Relaxed crystal structures

La4CO3 (Cmmm), relaxed in r2SCAN:
{"group": "Cmmm", "cell": {"a": 7.405, "b": 10.461, "c": 3.733}, "sites": [["La", "4g", 0.2502, 0, 0], ["La", "4j", 0, 0.2518, 0.5], ["C", "2c", 0.5, 0, 0.5], ["O", "2d", 0, 0, 0.5], ["O", "4e", 0.25, 0.25, 0]]}

La3SnO2 (I4/mmm), relaxed in r2SCAN:
{"group": "I4/mmm", "cell": {"a": 4.827, "c": 12.23}, "sites": [["La", "2a", 0, 0, 0], ["La", "4d", 0, 0.5, 0.25], ["Sn", "2b", 0, 0, 0.5], ["O", "4e", 0, 0, 0.1968]]}

La3O3S (R-3), relaxed in r2SCAN:
{"group": "R-3", "cell": {"a": 7.016, "c": 20.788}, "sites": [["La", "18f", 0.0003, 0.3334, 0.26], ["O", "18f", 0.0007, 0.6684, 0.6235], ["S", "6c", 0, 0, 0.1667]]}

PbLa3O2 (I4/mmm), relaxed in r2SCAN:
{"group": "I4/mmm", "cell": {"a": 4.838, "c": 12.272}, "sites": [["Pb", "2a", 0, 0, 0], ["La", "2b", 0, 0, 0.5], ["La", "4d", 0, 0.5, 0.25], ["O", "4e", 0, 0, 0.3036]]}

La10Si8O3 (P6/mmm), relaxed in r2SCAN:
{"group": "P6/mmm", "cell": {"a": 10.982, "c": 4.679}, "sites": [["La", "1a", 0, 0, 0], ["La", "3g", 0.5, 0, 0.5], ["La", "6l", 0.2097, 0.4194, 0], ["Si", "2d", "1/3", "2/3", 0.5], ["Si", "6k", 0.2172, 0, 0.5], ["O", "3f", 0.5, 0, 0]]}

La2Y2O (P4/mmm), relaxed in r2SCAN:
{"group": "P4/mmm", "cell": {"a": 5.401, "c": 4.617}, "sites": [["La", "2e", 0, 0.5, 0.5], ["Y", "1a", 0, 0, 0], ["Y", "1c", 0.5, 0.5, 0], ["O", "1b", 0, 0, 0.5]]}

La7Pb3O2 (Cmmm), relaxed in r2SCAN:
{"group": "Cmmm", "cell": {"a": 5.131, "b": 25.926, "c": 4.938}, "sites": [["La", "2a", 0, 0, 0], ["La", "4i", 0, 0.203, 0], ["La", "4i", 0, 0.399, 0], ["La", "4j", 0, 0.0949, 0.5], ["Pb", "2c", 0.5, 0, 0.5], ["Pb", "4j", 0, 0.3084, 0.5], ["O", "4i", 0, 0.1018, 0]]}

La3TlO (Pm-3m), relaxed in r2SCAN:
{"group": "Pm-3m", "cell": {"a": 5.081}, "sites": [["La", "3c", 0, 0.5, 0.5], ["Tl", "1a", 0, 0, 0], ["O", "1b", 0.5, 0.5, 0.5]]}

La2BiO2 (I4/mmm), relaxed in PBEsol:
{"group": "I4/mmm", "cell": {"a": 4.032, "c": 14.067}, "sites": [["La", "4e", 0, 0, 0.3359], ["Bi", "2a", 0, 0, 0], ["O", "4d", 0, 0.5, 0.25]]}
